Relaxed point defects in Te2O5 (P21)

Each is one defect in a periodic cell, named by the atoms that it adds and removes. Nearby atoms may have rearranged, and its site needn't be the most stable one. Unless it was free, the lattice is the bulk crystal's, which may come from another functional.

One interstitial Te atom (O50Te21, charge +6), loosely relaxed in r2SCAN+rVV10:
71
Lattice="3.3408 4.6924 7.6374 7.435 0 -7.6452 -5.3879 9.3848 0.0039" pbc="T T T"
O 6.194 0.483 -5.956
O 3.397 6.009 -5.826
Te 1.799 6.829 -5.057
Te 2.189 10.083 -4.708
O 2.877 8.315 -4.483
O 0.295 7.687 -4.28
O 5.71 3.971 -3.918
O 1.916 5.635 -3.614
Te 5.346 7.284 -2.944
Te 5.182 2.6 -2.802
Te -0.333 6.73 -2.578
O -1.398 8.189 -1.864
O 9.405 3.523 -1.758
O 3.883 3.581 -1.805
O 3.948 8.23 -1.757
O 1.167 2.856 -1.654
O 1.175 7.481 -1.673
O 6.656 2.905 -1.633
O 6.584 7.67 -1.51
O 2.802 0.95 -0.787
O 5.477 5.474 -0.771
O 0.077 10.197 -0.829
O 0.09 5.437 -0.741
O 2.805 5.709 -0.711
O 8.209 5.742 -0.707
O 5.537 10.132 -0.714
O 2.855 10.483 -0.682
Te 4.018 4.406 -0.077
Te 9.334 4.357 -0.117
Te -1.323 9.048 -0.12
Te 3.995 9.091 -0.13
Te 1.43 2.006 0.023
Te -1.337 4.241 -0.039
Te 6.894 11.311 -0.02
Te 1.4 6.72 0.107
Te 6.736 6.68 0.096
Te 1.337 11.4 0.097
O -2.763 7.995 0.647
O 5.272 3.162 0.726
O 2.597 3.332 0.665
O -0.084 7.824 0.703
O 7.946 8.035 0.742
O 2.566 8.113 0.694
O 2.545 12.772 0.725
O -0.054 3.036 0.796
O 5.192 7.82 0.842
O 5.189 12.355 0.766
O -1.269 9.97 1.541
O -1.261 5.279 1.554
O 4.113 5.284 1.595
O 1.398 10.549 1.738
O 1.413 5.882 1.773
O 6.748 5.925 1.799
O 4.23 9.899 1.752
O -3.846 10.548 1.772
Te 5.398 4.724 2.896
Te 0.02 4.948 2.95
Te -0.008 9.548 2.931
Te 5.217 8.428 2.98
O 3.438 8.364 3.665
O 4.976 6.395 3.769
O -0.342 6.564 3.79
O -0.315 11.226 3.753
O 3.693 4.144 3.86
O -1.699 8.952 3.94
Te -2.021 11.867 4.666
Te 3.078 6.876 4.874
O 1.925 8.141 5.883
O -0.785 12.328 6.07
O 0.825 10.284 6.855
O 3.46 5.414 6.986

One interstitial Te atom (O50Te21, charge -2), relaxed in r2SCAN+rVV10:
71
Lattice="3.3408 4.6924 7.6374 7.435 0 -7.6452 -5.3879 9.3848 0.0039" pbc="T T T"
O 3.515 5.49 -5.84
O 2.157 9.758 -5.709
Te 2.426 8.2 -4.578
Te 7.632 1.884 -4.504
O 0.546 8.12 -4.216
O 5.475 4.256 -3.799
O 1.846 5.916 -3.626
O 2.572 9.732 -3.326
Te 5.315 7.193 -2.967
Te 5.036 2.676 -2.943
Te 0 6.698 -2.89
O -1.333 7.925 -1.947
O 6.542 2.783 -1.763
O 9.266 3.387 -1.828
O 3.791 3.489 -1.78
O 1.313 7.599 -1.767
O 3.958 8.029 -1.689
O 6.544 7.563 -1.563
O 1.101 2.909 -1.536
O -2.558 10.097 -1.138
O 7.899 5.506 -0.966
O 0.113 5.594 -1.034
O 0.029 10.055 -0.952
O 5.344 5.357 -0.785
O 2.808 5.647 -0.715
O 5.436 10.029 -0.687
O 2.754 10.235 -0.712
Te -1.435 4.077 -0.262
Te -1.406 8.873 -0.308
Te 9.242 4.332 -0.198
Te 1.361 6.683 -0.062
Te 3.992 8.952 -0.073
Te 1.392 1.745 -0.013
Te 3.947 4.287 -0.016
Te 1.253 11.229 -0.03
Te 6.647 6.523 0.063
Te 6.777 11.159 0.194
O 5.173 2.961 0.615
O 2.528 3.292 0.588
O -0.055 7.814 0.601
O 2.42 12.521 0.585
O 7.929 7.745 0.688
O -2.672 7.792 0.704
O 2.567 7.929 0.705
O 5.221 7.663 0.785
O 5.418 12.205 1.043
O 0.015 2.79 1.347
O -1.316 5.332 1.422
O -1.408 9.867 1.372
O 1.343 5.805 1.618
O 4.136 9.807 1.635
O 1.259 10.335 1.611
O 4.123 5.136 1.685
O 6.806 5.594 1.665
Te -0.091 5.036 2.766
Te -0.138 9.471 2.789
Te 5.379 9.063 2.917
Te 5.417 4.639 3.046
O 1.969 2.401 3.106
O -0.415 6.674 3.629
O -0.369 11.126 3.609
O 3.672 8.507 3.725
O -1.902 8.857 3.841
O 5.245 6.279 3.874
O 3.807 4.036 4.081
Te 3.161 6.944 4.744
Te -2.086 11.73 4.803
O 1.761 8.098 5.417
O -0.836 12.241 6.293
O 3.134 5.653 6.574
O 0.63 10.103 6.834

One interstitial Te atom (O50Te21, charge -4), loosely relaxed in r2SCAN+rVV10:
71
Lattice="3.3408 4.6924 7.6374 7.435 0 -7.6452 -5.3879 9.3848 0.0039" pbc="T T T"
Te 3.401 6.611 -7.143
O 1.95 7.627 -6.375
O 6.099 0.451 -5.979
O 3.412 5.457 -5.654
Te 1.607 8.912 -4.587
O 5.786 3.715 -4.061
O -0.133 8.303 -3.942
O 1.578 6.237 -3.788
O 1.505 10.587 -3.601
Te 5.327 2.268 -2.969
Te 5.495 6.709 -2.951
O 4.035 8.001 -2.898
Te -0.205 6.779 -2.722
O 4.02 12.405 -2.12
O 4.034 3.619 -1.877
O 1.187 3.214 -1.828
O 6.623 2.949 -1.708
O -1.458 8.012 -1.734
O 1.202 7.531 -1.583
O 6.48 7.571 -1.512
O 2.757 1.06 -1.288
O 0.024 10.224 -0.91
O 2.697 10.225 -0.773
O 0.014 5.505 -0.695
O 5.416 5.505 -0.699
O 8.062 5.565 -0.694
O 2.759 5.658 -0.689
O 5.504 10.337 -0.626
Te 1.421 1.998 -0.327
Te 4.033 8.899 -0.16
Te 9.404 4.235 -0.125
Te -1.379 4.276 -0.05
Te 4.022 4.306 -0.146
Te -1.537 9.035 -0.147
Te 1.347 11.33 -0.073
Te 6.754 6.635 0.185
Te 1.337 6.692 0.177
O 2.644 3.214 0.549
O 0 3.103 0.612
O 2.568 12.583 0.637
O 5.317 3.079 0.651
O 8.11 7.828 0.78
O -0.006 7.878 0.772
O 2.614 7.877 0.867
O 5.446 7.768 0.951
O -2.619 7.579 1.179
O -3.91 10.31 1.173
O 4.112 9.83 1.514
O 4.109 5.134 1.583
O -1.159 5.16 1.644
O 1.45 10.53 1.611
O 1.41 5.677 1.76
O 6.8 5.688 1.793
O -1.107 10.106 2.207
Te 0.159 4.481 2.876
Te 0.572 9.407 2.919
Te 5.367 4.769 2.987
Te 5.22 9.276 2.992
Te -2.794 9.455 3.263
O -1.244 8.181 3.648
O 4.926 6.417 3.742
O 3.349 8.729 3.669
O 3.768 3.983 3.895
O -0.018 5.916 4.053
O 0.673 10.732 4.183
Te 3.128 7.096 4.696
Te -1.714 11.81 5.067
O 1.838 8.209 5.873
O 3.348 5.808 6.37
O -0.763 12.589 6.674
O 0.638 10.22 7.112

One interstitial Te atom (O50Te21, charge +5, atomic moments summing to 0.9 μB), loosely relaxed in r2SCAN+rVV10:
71
Lattice="3.3408 4.6924 7.6374 7.435 0 -7.6452 -5.3879 9.3848 0.0039" pbc="T T T"
O 6.156 0.493 -6.047
O 3.224 6.103 -5.804
Te 1.536 7.088 -5.114
Te 2.133 10.24 -4.808
O 2.706 8.478 -4.402
O 0.085 7.96 -4.011
O 5.696 3.971 -3.866
O 1.717 5.8 -3.693
Te 5.372 7.248 -2.956
Te 5.189 2.57 -2.779
Te -0.399 6.782 -2.55
O 9.424 3.525 -1.874
O 3.901 3.523 -1.76
O -1.444 8.199 -1.772
O 3.973 8.16 -1.776
O 1.224 2.921 -1.661
O 6.684 2.88 -1.634
O 1.138 7.457 -1.611
O 6.608 7.66 -1.522
O 2.778 0.899 -0.774
O 5.436 5.501 -0.798
O 8.123 5.638 -0.788
O 0.038 10.221 -0.799
O 2.771 10.323 -0.752
O 0.068 5.411 -0.67
O 2.754 5.609 -0.706
O 5.456 10.205 -0.718
Te 9.382 4.363 -0.234
Te 4.046 4.392 -0.052
Te -1.323 9.038 -0.058
Te 4.005 9.023 -0.148
Te 1.459 2.029 -0.011
Te -1.339 4.222 -0.012
Te 6.861 11.335 0.014
Te 1.39 6.669 0.13
Te 6.736 6.661 0.086
Te 1.377 11.362 0.087
O 5.39 12.618 0.59
O 5.376 3.201 0.726
O 2.679 3.266 0.709
O -2.695 7.931 0.706
O 2.631 7.982 0.698
O 2.739 12.613 0.681
O -0.003 3.037 0.831
O -0.038 7.848 0.762
O 5.283 7.834 0.813
O 8.01 7.928 0.773
O -1.277 5.235 1.605
O 4.14 5.29 1.601
O -1.239 9.99 1.582
O 4.135 9.812 1.673
O -3.849 10.466 1.671
O 1.438 10.526 1.736
O 1.412 5.829 1.799
O 6.778 5.83 1.752
Te 5.43 4.76 2.925
Te 0.043 9.505 2.94
Te 0.032 4.908 2.974
Te 5.178 8.691 2.969
O 3.439 8.42 3.701
O 3.717 4.085 3.814
O 5.004 6.405 3.794
O -0.303 6.528 3.811
O -0.224 11.17 3.789
O -1.659 8.909 3.921
Te -1.962 11.82 4.65
Te 3.16 6.884 4.844
O 1.956 8.092 5.935
O -0.723 12.295 6.04
O 3.414 5.543 6.863
O 0.763 10.224 6.92

One interstitial O atom (O51Te20, charge +2), loosely relaxed in r2SCAN+rVV10:
71
Lattice="3.3408 4.6924 7.6374 7.435 0 -7.6452 -5.3879 9.3848 0.0039" pbc="T T T"
O 6.172 0.465 -6.05
O 3.406 5.671 -5.897
Te 2.184 9.196 -4.926
Te 2.022 4.696 -4.702
O 8.209 2.81 -4.098
O 7.293 1.764 -3.926
O 5.647 3.834 -3.921
O 1.759 6.376 -3.892
O 0.538 8.805 -3.717
Te 5.34 6.995 -2.865
Te 0.072 7.134 -2.946
Te 5.303 2.321 -2.792
O 3.997 3.357 -1.774
O -1.342 8.067 -1.768
O 3.988 8.005 -1.742
O 3.996 12.68 -1.691
O 1.246 2.823 -1.578
O 6.673 2.793 -1.558
O 6.655 7.455 -1.565
O 1.307 7.457 -1.529
O -0.036 5.406 -0.791
O 5.352 5.409 -0.758
O -2.7 10.103 -0.755
O -0.019 10.149 -0.753
O 2.651 5.354 -0.697
O 8.039 5.399 -0.719
O 2.647 10.057 -0.71
O 5.338 10.117 -0.743
Te -1.427 4.17 -0.182
Te 9.372 4.212 -0.094
Te -1.38 8.875 -0.088
Te 3.984 8.852 -0.067
Te 1.353 1.847 0.045
Te 4.012 4.186 -0.049
Te 1.315 6.485 0.117
Te 6.718 6.527 0.117
Te 1.363 11.221 0.137
Te 6.733 11.204 0.085
O 2.689 3.028 0.727
O -2.706 7.734 0.722
O 8.059 7.753 0.706
O -0.043 3.111 0.785
O 5.37 3.073 0.776
O -0.023 7.722 0.8
O 2.665 7.669 0.782
O 5.353 7.752 0.785
O 2.692 12.443 0.768
O 5.384 12.516 0.85
O -1.406 5.177 1.482
O 4.075 5.13 1.606
O -1.293 9.807 1.578
O 4.065 9.814 1.583
O -3.982 10.316 1.676
O 1.297 5.486 1.796
O 6.749 5.658 1.76
O 1.357 10.366 1.786
Te -0.193 4.593 2.789
Te 5.366 4.678 2.962
Te -0.021 9.371 2.954
O 5.091 6.337 3.799
O -1.744 8.549 3.809
O -0.369 10.998 3.81
O 3.641 4 3.897
O -0.272 6.058 3.907
O 3.657 8.706 3.87
Te 3.345 7.035 4.659
Te -2.071 11.737 4.735
O 1.925 7.986 5.829
O -0.803 12.196 6.109
O 0.596 10.091 6.839
O 3.308 5.442 6.865

One interstitial O atom (O51Te20, charge +4), loosely relaxed in r2SCAN+rVV10:
71
Lattice="3.3408 4.6924 7.6374 7.435 0 -7.6452 -5.3879 9.3848 0.0039" pbc="T T T"
O 6.187 0.274 -5.923
O 3.408 5.65 -5.939
Te 1.797 8.393 -4.784
O 8.59 1.927 -4.745
O 1.552 6.422 -4.143
O 5.685 3.963 -3.835
O 0.139 8.456 -3.812
O 3.752 10.818 -3.565
Te 5.39 6.988 -2.976
Te 5.219 2.469 -2.849
Te -0.273 6.884 -2.721
O 3.914 3.383 -1.8
O 3.973 8.03 -1.849
O -1.476 8.029 -1.716
O 4.003 12.684 -1.702
O 1.238 2.811 -1.627
O 6.655 2.759 -1.634
O 1.206 7.426 -1.638
O 6.642 7.503 -1.608
O 5.355 10.254 -0.942
O -0.022 5.439 -0.777
O 2.67 5.435 -0.77
O 5.367 5.438 -0.802
O -0.077 10.14 -0.794
O 2.618 10.117 -0.799
O 8.074 5.453 -0.748
O -2.741 10.103 -0.717
Te 3.962 8.908 -0.225
Te -1.383 4.17 -0.103
Te 3.992 4.254 -0.093
Te 9.339 4.256 -0.058
Te 1.351 1.905 0.026
Te -1.391 8.92 -0.046
Te 1.358 6.566 0.084
Te 6.712 6.58 0.062
Te 1.311 11.226 0.09
Te 6.806 11.211 0.064
O 2.667 3.1 0.688
O 5.338 3.119 0.706
O 2.671 7.793 0.669
O 8.052 7.772 0.714
O 5.363 7.86 0.706
O 2.655 12.458 0.705
O -0.017 3.047 0.775
O -2.728 7.786 0.778
O -0.026 7.802 0.764
O 5.33 12.406 0.873
O 4.074 9.875 1.422
O -1.295 5.149 1.535
O 4.053 5.199 1.558
O -1.325 9.886 1.59
O 1.372 5.706 1.734
O 6.73 5.711 1.72
O -3.925 10.357 1.798
O 1.289 10.434 1.778
Te 5.304 9.337 2.78
Te 0.009 4.746 2.89
Te 5.364 4.76 2.877
Te -0.106 9.369 2.964
O -0.321 6.374 3.747
O 5.034 6.383 3.746
O 3.513 3.984 3.812
O -1.784 8.623 3.781
O 3.618 8.756 3.798
O -0.535 10.997 3.917
Te 3.292 7.096 4.634
Te -2.026 11.855 4.846
O 1.948 8.044 5.864
O -0.76 12.351 6.17
O 0.659 10.122 6.848
O 3.335 5.391 6.948

One interstitial O atom (O51Te20, charge -2), loosely relaxed in r2SCAN+rVV10:
71
Lattice="3.3408 4.6924 7.6374 7.435 0 -7.6452 -5.3879 9.3848 0.0039" pbc="T T T"
O 6.047 0.507 -6.122
O 3.419 5.648 -5.87
O 6.933 2.463 -4.36
Te 1.576 9.822 -4.433
O 0.44 7.998 -4.328
O 1.853 5.904 -3.613
O 6.03 4.712 -3.352
O 0.01 10.196 -3.377
Te 5.316 2.815 -3.225
Te 5.479 7.184 -3.089
Te 0.075 6.784 -3.007
O -1.313 7.958 -1.809
O 4.068 8.034 -1.793
O 4.087 12.713 -1.761
O 6.641 2.755 -1.735
O 3.99 3.329 -1.696
O 6.74 7.409 -1.655
O 1.315 7.46 -1.676
O 1.338 2.732 -1.553
O 0.028 5.414 -0.761
O 5.379 5.418 -0.75
O 8.104 5.374 -0.784
O -0.008 10.09 -0.769
O 2.721 10.115 -0.83
O 5.428 10.118 -0.784
O 2.721 5.41 -0.732
O -2.701 10.035 -0.736
Te -1.327 8.841 -0.167
Te 4.044 8.904 -0.156
Te -1.308 4.158 -0.072
Te 4.031 4.19 -0.063
Te 9.451 4.172 -0.09
Te 1.338 11.247 -0.061
Te 6.767 6.501 0.029
Te 1.394 6.562 0.02
Te 6.779 11.211 0.117
Te 1.396 1.793 0.151
O 2.69 12.429 0.617
O 0.058 3.079 0.716
O 5.424 3.088 0.735
O -2.629 7.696 0.724
O 8.101 7.717 0.684
O 0.04 7.759 0.704
O 2.714 7.789 0.654
O 5.41 7.77 0.681
O 2.732 3.03 0.772
O 5.412 12.443 0.751
O -1.291 9.762 1.538
O -1.264 5.034 1.643
O 4.127 5.117 1.613
O 4.13 9.795 1.555
O 1.401 10.389 1.609
O 1.442 5.715 1.666
O 6.756 5.714 1.719
O -4.085 10.339 1.782
Te 5.47 4.67 2.926
Te 5.409 9.161 2.86
Te 0.058 9.487 2.868
Te 0.095 4.945 3.027
O -0.263 6.784 3.458
O -0.263 11.188 3.631
O 3.652 8.465 3.729
O 5.148 6.281 3.824
O 3.744 4.037 3.911
O -1.588 8.957 4.005
Te -1.967 11.748 4.693
Te 3.393 6.92 4.763
O 2.034 8.034 5.876
O -0.68 12.121 6.064
O 3.362 5.405 6.872
O 0.675 10.054 6.948

One interstitial O atom (O51Te20, charge -4), loosely relaxed in r2SCAN+rVV10:
71
Lattice="3.3408 4.6924 7.6374 7.435 0 -7.6452 -5.3879 9.3848 0.0039" pbc="T T T"
O 6.231 0.426 -6.056
O 3.394 5.677 -5.98
Te 2.05 4.649 -4.77
Te 2.038 9.152 -4.628
O 5.609 3.768 -3.979
O -0.057 8.418 -3.953
O 1.696 6.246 -3.881
O 1.594 10.739 -3.695
Te 5.32 2.235 -2.972
Te 5.547 7.043 -3.019
Te -0.112 6.885 -2.944
O 4.059 3.406 -1.786
O 9.285 3.351 -1.757
O 4.037 7.979 -1.789
O 6.637 2.787 -1.652
O 1.255 7.453 -1.664
O -1.38 7.89 -1.725
O 6.702 7.509 -1.557
O 1.33 2.773 -1.472
O 0.063 5.396 -0.784
O 5.473 5.418 -0.784
O 0.073 10.045 -0.817
O 5.424 10.042 -0.792
O -2.575 10.056 -0.773
O 2.756 10.126 -0.811
O 2.787 5.465 -0.748
O 8.12 5.464 -0.706
Te 4.058 8.874 -0.168
Te 4.112 4.208 -0.101
Te 9.456 4.214 -0.1
Te -1.383 4.26 -0.056
Te -1.328 8.827 -0.117
Te 1.399 6.536 0.024
Te 1.404 11.231 0.003
Te 6.746 11.261 -0.004
Te 6.781 6.555 0.106
Te 1.463 1.761 0.294
O 2.847 3.127 0.71
O 5.461 3.05 0.713
O -2.651 7.721 0.737
O 0.043 7.74 0.731
O 2.682 7.795 0.656
O 8.028 7.838 0.731
O 2.697 12.467 0.665
O 5.349 7.715 0.754
O 5.338 12.396 0.764
O -0.096 3.252 0.923
O -1.326 5.326 1.533
O -1.22 9.814 1.522
O 4.083 9.776 1.535
O 4.228 5.153 1.598
O 1.456 10.329 1.63
O 1.421 5.683 1.691
O 6.838 5.709 1.751
O -3.899 9.879 2.211
Te 0.045 4.607 2.801
Te 0.066 9.516 2.918
Te 5.464 4.712 3.014
O 1.754 3.171 3.226
O -0.251 11.185 3.589
O -0.254 6.33 3.805
O 5.219 6.408 3.797
O 3.718 8.626 3.864
O -1.616 8.729 3.875
O 3.9 4.226 4.113
Te -2.379 11.943 4.47
Te 3.448 7.007 4.822
O 2.021 8.031 5.945
O -0.815 12.203 6.08
O 3.312 5.371 6.815
O 0.664 10.117 6.826

One interstitial O atom (O51Te20, charge +1, atomic moments summing to 0.9 μB), loosely relaxed in r2SCAN+rVV10:
71
Lattice="3.3408 4.6924 7.6374 7.435 0 -7.6452 -5.3879 9.3848 0.0039" pbc="T T T"
O 6.177 0.41 -6.065
O 3.415 5.695 -5.877
Te 2.159 9.019 -4.953
Te 2.032 4.658 -4.717
O 8.21 2.323 -3.882
O 1.748 6.303 -3.853
O 5.669 3.889 -3.83
O 0.46 8.645 -3.825
O 1.872 10.763 -3.768
Te 0.028 7.037 -2.94
Te 5.339 7.056 -2.921
Te 5.23 2.396 -2.804
O -1.354 8.073 -1.795
O 3.94 3.373 -1.74
O 3.978 8.054 -1.747
O 4.004 12.684 -1.734
O 1.257 2.8 -1.569
O 6.632 2.807 -1.57
O 1.292 7.473 -1.573
O 6.625 7.485 -1.563
O -0.005 5.411 -0.764
O -2.704 10.116 -0.764
O 5.383 10.119 -0.751
O -0.023 10.154 -0.78
O 2.675 5.405 -0.705
O 5.351 5.411 -0.75
O 8.044 5.428 -0.749
O 2.677 10.125 -0.72
Te -1.373 4.17 -0.102
Te 9.358 4.216 -0.134
Te -1.381 8.892 -0.117
Te 3.995 8.894 -0.086
Te 3.988 4.212 -0.033
Te 1.336 1.831 0.072
Te 1.337 6.546 0.097
Te 6.714 6.543 0.105
Te 1.346 11.238 0.112
Te 6.771 11.198 0.09
O 2.663 3.044 0.742
O -2.701 7.755 0.719
O -0.025 7.784 0.745
O 2.668 7.764 0.734
O 8.056 7.757 0.719
O 2.664 12.473 0.735
O -0.025 3.044 0.787
O 5.344 3.078 0.773
O 5.349 7.772 0.78
O 5.36 12.473 0.782
O -1.323 5.142 1.552
O 4.068 5.147 1.621
O -1.306 9.835 1.553
O 4.09 9.842 1.576
O -4.019 10.233 1.673
O 1.347 5.709 1.761
O 6.741 5.672 1.751
O 1.353 10.376 1.757
Te -0.045 4.74 2.916
Te -0.042 9.37 2.923
Te 5.37 4.682 2.958
O 5.079 6.322 3.817
O -0.387 6.358 3.786
O -1.786 8.686 3.845
O -0.314 11.013 3.785
O 3.65 3.962 3.878
O 3.659 8.68 3.855
Te 3.33 7.037 4.697
Te -2.021 11.698 4.731
O 1.952 8.01 5.881
O -0.762 12.183 6.103
O 3.317 5.415 6.841
O 0.647 10.088 6.889

One interstitial O atom (O51Te20, charge +5, atomic moments summing to 0.9 μB), loosely relaxed in r2SCAN+rVV10:
71
Lattice="3.3408 4.6924 7.6374 7.435 0 -7.6452 -5.3879 9.3848 0.0039" pbc="T T T"
O 6.188 0.27 -5.92
O 3.403 5.643 -5.936
Te 1.796 8.387 -4.781
O 8.605 1.906 -4.736
O 1.55 6.418 -4.136
O 5.707 4.001 -3.811
O 0.138 8.455 -3.814
O 3.785 10.779 -3.569
Te 5.226 2.47 -2.852
Te 5.431 6.991 -2.918
Te -0.271 6.882 -2.729
O 3.997 8.05 -1.884
O 3.925 3.396 -1.818
O -1.478 8.027 -1.725
O 3.992 12.676 -1.697
O 1.231 2.82 -1.629
O 6.669 2.759 -1.65
O 1.205 7.429 -1.639
O 6.675 7.52 -1.58
O 5.345 10.258 -0.952
O -0.033 5.448 -0.767
O 2.659 5.43 -0.776
O 5.359 5.468 -0.809
O 2.609 10.095 -0.805
O -0.084 10.156 -0.8
O 8.059 5.435 -0.736
O -2.753 10.103 -0.729
Te 3.968 8.908 -0.219
Te -1.39 4.171 -0.103
Te 3.987 4.256 -0.101
Te 9.341 4.251 -0.051
Te -1.404 8.921 -0.066
Te 1.347 1.911 0.019
Te 1.353 6.569 0.079
Te 6.726 6.576 0.09
Te 1.314 11.231 0.072
Te 6.806 11.211 0.072
O 2.672 3.097 0.682
O 5.351 3.127 0.69
O 2.686 7.777 0.66
O 8.065 7.763 0.739
O 5.37 7.865 0.703
O 2.659 12.437 0.711
O -0.012 3.061 0.788
O -2.724 7.785 0.778
O -0.014 7.834 0.767
O 5.33 12.402 0.873
O 4.069 9.877 1.422
O -1.304 5.158 1.539
O 4.049 5.194 1.55
O -1.344 9.91 1.568
O 6.723 5.705 1.742
O 1.358 5.728 1.75
O -3.913 10.36 1.806
O 1.293 10.442 1.791
Te 5.296 9.335 2.783
Te 0.001 4.73 2.866
Te 5.345 4.753 2.885
Te -0.105 9.417 2.91
O 5.014 6.378 3.746
O -1.75 8.571 3.749
O 3.486 3.972 3.804
O -0.318 6.351 3.774
O 3.598 8.752 3.789
O -0.544 10.993 3.917
Te 3.283 7.094 4.635
Te -2.035 11.857 4.862
O 1.942 8.035 5.874
O -0.759 12.348 6.172
O 0.647 10.113 6.852
O 3.328 5.396 6.95

One interstitial O atom (O51Te20, charge +3, atomic moments summing to 0.9 μB), loosely relaxed in r2SCAN+rVV10:
71
Lattice="3.3408 4.6924 7.6374 7.435 0 -7.6452 -5.3879 9.3848 0.0039" pbc="T T T"
O 6.247 0.243 -5.952
O 3.419 5.682 -5.898
O 8.107 1.907 -4.85
Te 1.83 8.32 -4.834
O 1.548 6.346 -4.073
O 5.698 3.993 -3.819
O 0.182 8.426 -3.844
O 2.376 10.614 -3.786
Te 5.389 7.107 -2.967
Te 5.244 2.486 -2.845
Te -0.256 6.875 -2.734
O 3.935 3.374 -1.772
O 3.966 8.03 -1.809
O 9.409 3.373 -1.731
O 1.224 7.427 -1.651
O -1.451 8.057 -1.735
O 1.275 2.82 -1.639
O 6.661 2.794 -1.616
O 6.648 7.515 -1.578
O 0.012 5.425 -0.795
O 2.704 5.433 -0.753
O 5.395 5.424 -0.79
O -0.04 10.128 -0.794
O 2.676 10.145 -0.794
O 5.418 10.11 -0.82
O 8.103 5.502 -0.73
O -2.71 10.121 -0.687
Te 3.997 8.916 -0.18
Te -1.369 4.177 -0.117
Te 9.347 4.244 -0.1
Te 4.031 4.253 -0.067
Te 1.366 1.919 0.01
Te -1.371 8.906 -0.043
Te 1.376 6.567 0.068
Te 6.727 6.579 0.087
Te 1.342 11.231 0.079
Te 6.793 11.182 0.06
O 0.006 3.075 0.742
O 2.675 3.108 0.703
O 5.346 3.081 0.728
O -0.026 7.762 0.737
O 2.667 7.805 0.67
O 8.058 7.808 0.719
O 2.643 12.484 0.712
O -2.746 7.797 0.754
O 5.345 7.804 0.753
O 5.302 12.35 0.815
O -1.276 5.165 1.524
O 4.071 9.847 1.484
O 4.097 5.177 1.589
O -1.301 9.86 1.598
O 1.392 5.712 1.724
O 6.774 5.712 1.73
O 1.358 10.383 1.729
O -3.932 10.438 1.873
Te 5.331 9.305 2.806
Te 5.402 4.742 2.935
Te 0.009 4.825 2.902
Te -0.01 9.433 2.97
O 5.081 6.41 3.743
O -0.327 6.466 3.712
O 3.625 8.714 3.794
O -0.272 11.092 3.816
O 3.705 4.069 3.908
O -1.734 8.779 3.893
Te 3.329 7.058 4.634
Te -2.001 11.79 4.717
O 1.973 8.03 5.861
O -0.782 12.24 6.135
O 0.702 10.141 6.853
O 3.376 5.404 6.954

One interstitial O atom (O51Te20, charge -1, atomic moments summing to 0.8 μB), loosely relaxed in r2SCAN+rVV10:
71
Lattice="3.3408 4.6924 7.6374 7.435 0 -7.6452 -5.3879 9.3848 0.0039" pbc="T T T"
O 6.038 0.519 -6.144
O 3.429 5.655 -5.873
Te 2.081 4.501 -4.762
Te 1.581 9.827 -4.494
O 6.932 2.444 -4.337
O 0.378 8.077 -4.269
O 1.838 5.971 -3.646
O 5.274 0.847 -3.46
O 5.882 4.642 -3.442
Te 5.42 2.799 -3.097
Te 5.423 7.209 -3.06
Te 0.056 6.795 -2.987
O -1.303 7.979 -1.805
O 4.046 8.039 -1.782
O 4.082 12.704 -1.771
O 6.717 2.75 -1.686
O 4.011 3.292 -1.73
O 6.719 7.414 -1.653
O 1.318 7.464 -1.674
O 1.341 2.729 -1.555
O 0.041 5.413 -0.78
O 5.385 5.396 -0.773
O 8.099 5.362 -0.799
O 0.024 10.093 -0.766
O 2.729 10.107 -0.795
O 5.43 10.115 -0.779
O 2.728 5.39 -0.744
O -2.691 10.042 -0.72
Te -1.319 8.845 -0.154
Te -1.313 4.159 -0.104
Te 4.042 4.184 -0.065
Te 9.45 4.163 -0.107
Te 4.059 8.898 -0.135
Te 6.774 6.497 0.024
Te 1.404 6.559 0.013
Te 1.367 11.22 0.005
Te 1.387 1.792 0.144
Te 6.784 11.216 0.114
O 2.703 12.427 0.648
O 2.744 3.018 0.748
O 0.061 3.094 0.718
O 5.427 3.071 0.724
O -2.625 7.704 0.726
O 8.11 7.715 0.672
O 0.049 7.752 0.708
O 2.725 7.77 0.661
O 5.413 7.755 0.69
O 5.412 12.452 0.755
O -1.269 9.771 1.544
O -1.269 5.069 1.593
O 4.135 5.106 1.605
O 4.139 9.794 1.564
O 1.445 5.705 1.667
O 6.761 5.697 1.702
O 1.42 10.376 1.669
O -4.106 10.352 1.797
Te 5.48 4.673 2.93
Te 0.052 9.465 2.899
Te 0.079 4.957 2.959
O -0.308 6.741 3.483
O 3.676 8.491 3.742
O -0.249 11.166 3.658
O 5.161 6.295 3.806
O 3.756 4.038 3.908
O -1.631 8.954 3.998
Te 3.408 6.926 4.743
Te -1.96 11.748 4.689
O 2.033 8.029 5.853
O -0.686 12.133 6.069
O 3.361 5.406 6.87
O 0.677 10.063 6.927
